Relaxed structures: P63/mmc Ti2AlN(0001) on Pm-3m CoGa(111)

7 cells of Ti2AlN(0001) on 4 of CoGa(111), with [1-540] along [10-1]; the film is strained by +1.9% and +1.9% in the plane and −0.9% along its normal. The learned potential PET-MAD placed the film on the substrate, for up to three pairs of terminations. DFT then relaxed up to 6 Å on each side of the interface, with the rest of the substrate held and the rest of the film rigid, and the same atoms of each slab alone.

The interface (14 Al, 32 Co, 32 Ga, 14 N and 28 Ti atoms), relaxed in r2SCAN+rVV10:
120
Lattice="8.0208 0 0 -4.0104 6.9462 0 0 0 38.4" pbc="T T F"
Ga -2.004 3.471 6.69
Ga 2.007 3.471 6.69
Ga -4.009 6.944 6.69
Ga 0.001 6.944 6.69
Co 0 2.313 7.555
Co 4.01 2.313 7.555
Co -2.006 5.786 7.555
Co 2.005 5.786 7.555
Ga 2.005 1.157 8.209
Ga 6.015 1.157 8.209
Ga -0.001 4.63 8.209
Ga 4.01 4.63 8.209
Co 2.004 3.472 9.175
Co 6.014 3.472 9.175
Co -0.001 6.945 9.175
Co 4.009 6.945 9.175
Ga -0.001 2.315 9.933
Ga 4.01 2.315 9.933
Ga -2.006 5.788 9.933
Ga 2.004 5.788 9.933
Co 2.004 1.157 10.765
Co 6.015 1.157 10.765
Co -0.001 4.63 10.765
Co 4.01 4.63 10.765
Ga 0 0 11.577
Ga 4.01 0 11.577
Ga -2.005 3.473 11.577
Ga 2.005 3.473 11.577
Co 0 2.315 12.382
Co 4.01 2.315 12.382
Co -2.005 5.789 12.382
Co 2.005 5.789 12.382
Ga 2.005 1.158 13.2
Ga 6.016 1.158 13.2
Ga 0 4.631 13.2
Ga 4.01 4.631 13.2
Co 8.018 0.001 13.998
Co 2.003 3.473 14.018
Co 6.012 3.473 14
Co -0.002 6.945 14
Ga 0 2.313 14.852
Ga 4.006 2.319 14.853
Ga -2.009 5.79 14.852
Ga 1.995 5.786 14.853
Co 2.015 1.159 15.664
Co 6.01 1.158 15.662
Co -0.013 4.616 15.665
Co 3.995 4.643 15.662
Ga 0.002 0.03 16.398
Ga 5.978 3.471 16.405
Ga 0.014 6.921 16.41
Ga 1.998 3.471 16.46
Co 4.002 2.246 17.29
Co -0.073 2.354 17.291
Co -2.014 5.8 17.307
Co 2.05 5.81 17.295
Ga 1.735 1.165 18.223
Ga 4.131 4.408 18.21
Ga 0.109 4.838 18.234
Ga 6.01 1.141 18.346
Co 3.779 0.21 18.728
Co -1.74 3.542 18.722
Co 3.921 6.637 18.705
Co 2.003 3.476 18.817
Ti -1.959 5.699 20.312
Ti -0.247 0.747 20.614
Ti 2.651 1.738 20.616
Ti 5.451 2.73 20.608
Ti 0.31 3.672 20.607
Ti 3.15 4.729 20.626
Ti 0.898 6.675 20.578
N 1.485 0.399 21.696
N 4.904 4.395 21.706
N -0.268 5.356 21.687
N 4.329 1.365 21.768
N -0.857 2.405 21.754
N 2.036 3.382 21.809
N 2.637 6.374 21.765
Ti 3.171 0.045 22.851
Ti 6.047 1.064 22.889
Ti 0.888 2.062 22.89
Ti 3.759 3.042 22.891
Ti -1.405 4.068 22.851
Ti 1.466 5.037 22.89
Ti 4.366 6.021 22.854
Al -0.25 0.734 25.096
Al 2.614 1.726 25.096
Al 5.479 2.718 25.096
Al 0.323 3.711 25.096
Al 3.187 4.703 25.096
Al -1.969 5.695 25.096
Al 0.896 6.688 25.096
Ti 3.186 0.07 27.287
Ti 6.051 1.062 27.287
Ti 0.894 2.055 27.287
Ti 3.759 3.047 27.287
Ti -1.397 4.039 27.287
Ti 1.467 5.032 27.287
Ti 4.332 6.024 27.287
N 1.468 0.401 28.421
N 4.332 1.393 28.421
N -0.824 2.385 28.421
N 2.041 3.377 28.421
N 4.905 4.37 28.421
N -0.251 5.362 28.421
N 2.613 6.354 28.421
Ti -0.25 0.729 29.576
Ti 2.615 1.721 29.576
Ti 5.479 2.713 29.576
Ti 0.323 3.706 29.576
Ti 3.188 4.698 29.576
Ti -1.969 5.69 29.576
Ti 0.896 6.683 29.576
Al 3.194 0.064 31.789
Al 6.058 1.057 31.789
Al 0.902 2.049 31.789
Al 3.767 3.041 31.789
Al -1.39 4.034 31.789
Al 1.475 5.026 31.789
Al 4.339 6.018 31.789

The strained slab of P63/mmc Ti2AlN(0001) alone (14 Al, 14 N and 28 Ti atoms), relaxed in r2SCAN+rVV10:
56
Lattice="8.0208 0 0 -4.0104 6.9462 0 0 0 25.6" pbc="T T F"
Ti -0.277 0.738 7.204
Ti 2.587 1.73 7.204
Ti 5.452 2.723 7.204
Ti 0.296 3.715 7.204
Ti 3.16 4.707 7.204
Ti -1.996 5.7 7.204
Ti 0.869 6.692 7.204
N 1.452 0.404 8.307
N 4.316 1.396 8.307
N -0.84 2.388 8.307
N 2.024 3.381 8.307
N 4.889 4.373 8.307
N -0.267 5.365 8.307
N 2.597 6.358 8.307
Ti 3.176 0.073 9.457
Ti 6.041 1.066 9.457
Ti 0.885 2.058 9.457
Ti 3.749 3.05 9.457
Ti -1.407 4.043 9.457
Ti 1.457 5.035 9.457
Ti 4.322 6.027 9.457
Al -0.264 0.728 11.682
Al 2.6 1.72 11.682
Al 5.465 2.712 11.682
Al 0.309 3.705 11.682
Al 3.173 4.697 11.682
Al -1.983 5.689 11.682
Al 0.882 6.682 11.682
Ti 3.172 0.064 13.873
Ti 6.037 1.057 13.873
Ti 0.88 2.049 13.873
Ti 3.745 3.041 13.873
Ti -1.411 4.034 13.873
Ti 1.453 5.026 13.873
Ti 4.318 6.018 13.873
N 1.454 0.395 15.007
N 4.318 1.387 15.007
N -0.838 2.38 15.007
N 2.027 3.372 15.007
N 4.891 4.364 15.007
N -0.265 5.356 15.007
N 2.6 6.349 15.007
Ti -0.264 0.723 16.162
Ti 2.601 1.715 16.162
Ti 5.465 2.708 16.162
Ti 0.309 3.7 16.162
Ti 3.174 4.692 16.162
Ti -1.982 5.685 16.162
Ti 0.882 6.677 16.162
Al 3.18 0.059 18.375
Al 6.044 1.051 18.375
Al 0.888 2.043 18.375
Al 3.753 3.036 18.375
Al -1.404 4.028 18.375
Al 1.461 5.02 18.375
Al 4.326 6.013 18.375

The interface (14 Al, 32 Co, 32 Ga, 14 N and 28 Ti atoms), relaxed in r2SCAN+rVV10:
120
Lattice="8.0208 0 0 -4.0104 6.9462 0 0 0 38.4" pbc="T T F"
Co 2.001 1.157 6.693
Co 6.011 1.157 6.693
Co -0.004 4.63 6.693
Co 4.006 4.63 6.693
Ga 2.003 3.472 7.154
Ga 6.013 3.472 7.154
Ga -0.002 6.945 7.154
Ga 4.008 6.945 7.154
Co -0.002 2.313 8.104
Co 4.009 2.313 8.104
Co -2.007 5.786 8.104
Co 2.003 5.786 8.104
Ga 2.004 1.156 8.955
Ga 6.015 1.156 8.955
Ga -0.001 4.629 8.955
Ga 4.009 4.629 8.955
Co 2.005 3.472 9.762
Co 6.015 3.472 9.762
Co -0.001 6.945 9.762
Co 4.01 6.945 9.762
Ga -0.001 2.315 10.529
Ga 4.01 2.315 10.529
Ga -2.006 5.788 10.529
Ga 2.004 5.788 10.529
Co 2.005 1.157 11.386
Co 6.015 1.157 11.386
Co 0 4.63 11.386
Co 4.01 4.63 11.386
Ga 0 0 12.176
Ga 4.01 0 12.176
Ga -2.005 3.473 12.176
Ga 2.005 3.473 12.176
Co 0 2.315 12.995
Co 4.01 2.315 12.995
Co -2.005 5.789 12.995
Co 2.005 5.789 12.995
Ga 2.003 1.157 13.813
Ga 6.016 1.158 13.819
Ga -0.002 4.634 13.813
Ga 4.013 4.631 13.814
Co 4.003 0.01 14.622
Co -1.997 3.475 14.623
Co 2.002 3.476 14.625
Co 4.006 6.942 14.625
Ga -0.003 2.312 15.478
Ga 4.014 2.322 15.469
Ga -2.006 5.793 15.505
Ga 1.999 5.792 15.476
Co 2.002 1.154 16.225
Co 6.012 1.156 16.248
Co -0.012 4.643 16.221
Co 4.026 4.637 16.221
Ga 3.953 0.043 17.14
Ga -1.959 3.499 17.141
Ga 1.99 3.481 17.117
Ga 3.99 6.888 17.14
Co 0.096 2.119 17.943
Co 4.101 2.51 17.921
Co 1.769 5.797 17.935
Co -2.016 5.795 18.102
Ga 5.999 1.162 18.624
Ga 2.269 1.273 18.613
Ga -0.047 4.342 18.607
Ga 3.767 4.811 18.605
Ti 1.995 3.486 20.355
Ti 4.271 1.524 20.569
Ti -0.836 2.496 20.566
Ti 2.567 6.434 20.572
Ti 1.367 0.458 20.707
Ti 4.939 4.446 20.697
Ti -0.303 5.545 20.697
N 0.86 2.174 21.7
N 3.714 3.143 21.696
N 1.447 5.133 21.691
N 3.121 0.221 21.764
N 6.019 1.163 21.774
N -1.373 4.149 21.764
N 4.273 6.072 21.762
Ti -0.295 0.823 22.885
Ti 2.578 1.857 22.869
Ti 5.468 2.805 22.883
Ti 0.326 3.799 22.863
Ti 3.13 4.781 22.865
Ti -1.998 5.794 22.924
Ti 0.862 6.806 22.883
Al 1.439 0.499 25.1
Al 4.303 1.491 25.1
Al -0.853 2.484 25.1
Al 2.012 3.476 25.1
Al 4.876 4.468 25.1
Al -0.28 5.461 25.1
Al 2.585 6.453 25.1
Ti -0.281 0.828 27.291
Ti 2.583 1.82 27.291
Ti 5.448 2.812 27.291
Ti 0.292 3.805 27.291
Ti 3.156 4.797 27.291
Ti -2 5.789 27.291
Ti 0.865 6.782 27.291
N 3.157 0.166 28.425
N 6.021 1.158 28.425
N 0.865 2.151 28.425
N 3.73 3.143 28.425
N -1.427 4.135 28.425
N 1.438 5.128 28.425
N 4.302 6.12 28.425
Ti 1.439 0.494 29.58
Ti 4.304 1.487 29.58
Ti -0.852 2.479 29.58
Ti 2.012 3.471 29.58
Ti 4.877 4.464 29.58
Ti -0.279 5.456 29.58
Ti 2.585 6.448 29.58
Al -0.274 0.822 31.793
Al 2.591 1.815 31.793
Al 5.456 2.807 31.793
Al 0.299 3.799 31.793
Al 3.164 4.791 31.793
Al -1.992 5.784 31.793
Al 0.872 6.776 31.793

The interface (14 Al, 32 Co, 32 Ga, 14 N and 28 Ti atoms), relaxed in r2SCAN+rVV10:
120
Lattice="8.0208 0 0 -4.0104 6.9462 0 0 0 38.4" pbc="T T F"
Ga -2.004 3.471 6.879
Ga 2.007 3.471 6.879
Ga -4.009 6.944 6.879
Ga 0.001 6.944 6.879
Co 0 2.313 7.745
Co 4.01 2.313 7.745
Co -2.006 5.786 7.745
Co 2.005 5.786 7.745
Ga 2.005 1.157 8.399
Ga 6.015 1.157 8.399
Ga -0.001 4.63 8.399
Ga 4.01 4.63 8.399
Co 2.004 3.472 9.364
Co 6.014 3.472 9.364
Co -0.001 6.945 9.364
Co 4.009 6.945 9.364
Ga -0.001 2.315 10.123
Ga 4.01 2.315 10.123
Ga -2.006 5.788 10.123
Ga 2.004 5.788 10.123
Co 2.004 1.157 10.955
Co 6.015 1.157 10.955
Co -0.001 4.63 10.955
Co 4.01 4.63 10.955
Ga 0 0 11.767
Ga 4.01 0 11.767
Ga -2.005 3.473 11.767
Ga 2.005 3.473 11.767
Co 0 2.315 12.571
Co 4.01 2.315 12.571
Co -2.005 5.789 12.571
Co 2.005 5.789 12.571
Ga 2.005 1.158 13.39
Ga 6.016 1.158 13.39
Ga 0 4.631 13.39
Ga 4.01 4.631 13.39
Co 4.013 0 14.219
Co -2.006 3.474 14.189
Co 2.004 3.474 14.219
Co 4.009 6.945 14.218
Ga -0.001 2.314 15.036
Ga 4.011 2.316 15.035
Ga -2.003 5.787 15.036
Ga 2.006 5.788 15.046
Co 6.016 1.142 15.831
Co 2.006 1.156 15.79
Co 0.014 4.636 15.831
Co 4.001 4.639 15.831
Ga -2.005 3.473 16.587
Ga 2.004 3.48 16.704
Ga 0.009 6.945 16.707
Ga 4.005 6.938 16.706
Co -0.011 2.314 17.481
Co 4.021 2.325 17.479
Co -1.998 5.78 17.485
Co 2.006 5.786 17.516
Ga 2.007 1.16 18.142
Ga 6.03 1.154 18.286
Ga -0.007 4.645 18.284
Ga 4.002 4.617 18.286
Co -2.003 3.473 18.888
Co 3.968 0.09 19.176
Co 1.941 3.395 19.171
Co -3.912 6.944 19.177
Al 4.303 2.421 20.198
Al -0.23 2.513 20.198
Al -2.07 5.482 20.202
Al 2.013 1.158 20.543
Al 6.117 0.339 20.631
Al 3.249 4.952 20.631
Al 0.658 5.123 20.627
Ti 3.778 0.789 22.549
Ti 1.444 2.89 22.541
Ti -3.228 6.765 22.532
Ti -0.875 4.78 22.75
Ti 6.574 1.845 22.757
Ti 4.324 3.808 22.752
Ti 2.002 5.792 22.832
N 0.311 1.5 23.768
N 3.155 2.46 23.767
N -1.444 6.467 23.765
N 5.448 0.512 23.883
N -1.997 3.477 23.851
N 0.857 4.452 23.881
N 3.747 5.454 23.878
Ti 2.019 1.153 24.892
Ti 7.215 0.163 24.98
Ti 4.868 2.143 24.977
Ti -0.26 3.129 24.974
Ti 2.583 4.099 24.98
Ti -2.558 5.142 24.974
Ti 0.278 6.139 24.983
Al 3.735 0.829 27.185
Al 6.6 1.821 27.185
Al 1.444 2.814 27.185
Al 4.308 3.806 27.185
Al -0.848 4.798 27.185
Al 2.017 5.791 27.185
Al -3.14 6.783 27.185
Ti 7.172 0.165 29.401
Ti 2.015 1.158 29.401
Ti 4.88 2.15 29.401
Ti -0.276 3.142 29.401
Ti 2.588 4.135 29.401
Ti -2.568 5.127 29.401
Ti 0.297 6.119 29.401
N 5.451 0.496 30.518
N 0.294 1.488 30.518
N 3.159 2.481 30.518
N -1.997 3.473 30.518
N 0.867 4.465 30.518
N 3.732 5.458 30.518
N -1.425 6.45 30.518
Ti 3.735 0.826 31.642
Ti 6.599 1.818 31.642
Ti 1.443 2.811 31.642
Ti 4.308 3.803 31.642
Ti -0.848 4.795 31.642
Ti 2.016 5.787 31.642
Ti -3.14 6.78 31.642

The strained slab of P63/mmc Ti2AlN(0001) alone (14 Al, 14 N and 28 Ti atoms), relaxed in r2SCAN+rVV10:
56
Lattice="8.0208 0 0 -4.0104 6.9462 0 0 0 25.6" pbc="T T F"
Al 7.177 0.154 7.215
Al 2.02 1.147 7.215
Al 4.885 2.139 7.215
Al -0.271 3.131 7.215
Al 2.594 4.124 7.215
Al -2.563 5.116 7.215
Al 0.302 6.108 7.215
Ti 3.743 0.823 9.408
Ti 6.607 1.815 9.407
Ti 1.451 2.807 9.407
Ti 4.316 3.8 9.407
Ti -0.841 4.792 9.407
Ti 2.024 5.784 9.408
Ti -3.132 6.777 9.407
N 5.465 0.487 10.573
N 0.309 1.48 10.573
N 3.174 2.472 10.573
N -1.983 3.464 10.573
N 0.882 4.457 10.573
N 3.747 5.449 10.573
N -1.41 6.441 10.573
Ti 7.185 0.148 11.711
Ti 2.029 1.141 11.711
Ti 4.894 2.133 11.711
Ti -0.263 3.125 11.711
Ti 2.602 4.118 11.711
Ti -2.554 5.11 11.711
Ti 0.31 6.102 11.711
Al 3.745 0.821 13.919
Al 6.61 1.814 13.919
Al 1.453 2.806 13.919
Al 4.318 3.798 13.919
Al -0.838 4.791 13.919
Al 2.026 5.783 13.919
Al -3.13 6.775 13.919
Ti 7.181 0.158 16.134
Ti 2.025 1.15 16.134
Ti 4.89 2.142 16.134
Ti -0.266 3.135 16.134
Ti 2.598 4.127 16.134
Ti -2.558 5.119 16.134
Ti 0.306 6.111 16.134
N 5.46 0.488 17.252
N 0.304 1.48 17.252
N 3.169 2.473 17.252
N -1.988 3.465 17.252
N 0.877 4.457 17.252
N 3.741 5.45 17.252
N -1.415 6.442 17.252
Ti 3.745 0.818 18.376
Ti 6.609 1.81 18.376
Ti 1.453 2.803 18.376
Ti 4.317 3.795 18.376
Ti -0.839 4.787 18.376
Ti 2.026 5.78 18.376
Ti -3.13 6.772 18.376
